Relaxed structures from a DFT study of rutile TiO2 with 1 Hf for Ti in 8 formula units; (101) film clamped to the lattice of MoO2

They can include metastable forms, forms that only their symmetry keeps from distorting, and reference structures, such as a clean host or a free molecule. Many lattices were held, and may come from another functional. Learned potentials proposed many of the starting structures, and made any amorphous part.

A crystal, started in the rutile structure (1 Hf, 16 O and 7 Ti atoms), relaxed in PBEsol while clamped as a (101) film:
24
Lattice="4.6125 4.81 0.1731 4.6689 -4.8811 0.1739 -4.2314 0.0507 -6.0663" pbc="T T T"
O -0.962 3.358 -5.895
O 1.869 -3.31 -5.828
O -0.932 -1.451 -5.755
Ti 0.528 0.066 -5.807
Ti 4.961 -0.05 -5.662
O 1.794 1.498 -5.701
O -0.588 0.931 -4.405
Ti 2.753 -2.632 -4.317
O 1.252 -0.851 -4.29
O 4.066 0.852 -4.266
O 1.252 3.947 -4.338
Ti 2.568 2.648 -4.229
O 1.649 -3.369 -2.962
O 3.533 -1.507 -2.86
Ti 0.391 0.006 -2.881
O 1.612 1.527 -2.822
Ti 4.724 0.036 -2.726
O 3.443 3.326 -2.716
O 1.061 -0.885 -1.375
O 3.898 -3.993 -1.275
Hf 2.5 -2.44 -1.328
O 3.876 0.847 -1.297
Ti 2.317 2.533 -1.329
O 5.7 -0.944 -1.18

A crystal, started in the rutile structure (1 Hf, 16 O and 7 Ti atoms), relaxed in r2SCAN+rVV10 while clamped as a (101) film:
24
Lattice="4.6091 4.8181 0.1743 4.6538 -4.878 0.1738 -4.198 0.0448 -6.0839" pbc="T T T"
O -0.927 3.356 -5.912
O 1.882 -3.307 -5.843
O -0.903 -1.455 -5.774
Ti 0.548 0.063 -5.822
Ti 4.981 -0.044 -5.675
O 1.812 1.502 -5.724
O -0.572 0.932 -4.419
O 1.277 3.95 -4.35
Ti 2.752 -2.616 -4.328
O 1.276 -0.851 -4.301
O 4.069 0.857 -4.277
Ti 2.593 2.639 -4.243
O 1.65 -3.366 -2.971
O 3.54 -1.507 -2.86
Ti 0.394 0.009 -2.89
O 1.618 1.532 -2.831
Ti 4.73 0.039 -2.732
O 3.457 3.328 -2.727
O 1.067 -0.88 -1.379
O 3.888 -3.994 -1.281
Hf 2.495 -2.438 -1.331
O 3.869 0.855 -1.305
Ti 2.332 2.527 -1.333
O 5.698 -0.935 -1.182

A crystal, started in the rutile structure (1 Hf, 16 O and 7 Ti atoms), relaxed in LDA while clamped as a (101) film:
24
Lattice="4.5752 4.7907 0.165 4.609 -4.8377 0.1654 -4.1482 0.0369 -6.011" pbc="T T T"
O 1.868 -3.288 -5.79
Ti 0.561 0.036 -5.766
O -0.901 3.331 -5.84
O -0.88 -1.444 -5.702
O 1.811 1.492 -5.656
Ti 4.969 -0.026 -5.617
O -0.557 0.922 -4.369
Ti 2.738 -2.579 -4.287
O 1.279 -0.855 -4.254
O 1.278 3.926 -4.296
O 4.04 0.866 -4.241
Ti 2.581 2.603 -4.199
O 1.63 -3.34 -2.949
Ti 0.378 0.014 -2.864
O 3.513 -1.486 -2.838
O 1.614 1.52 -2.809
Ti 4.707 0.046 -2.706
O 3.447 3.308 -2.695
O 1.057 -0.869 -1.355
O 3.851 -3.96 -1.285
Hf 2.466 -2.416 -1.32
O 3.829 0.87 -1.293
Ti 2.35 2.487 -1.322
O 5.651 -0.918 -1.181
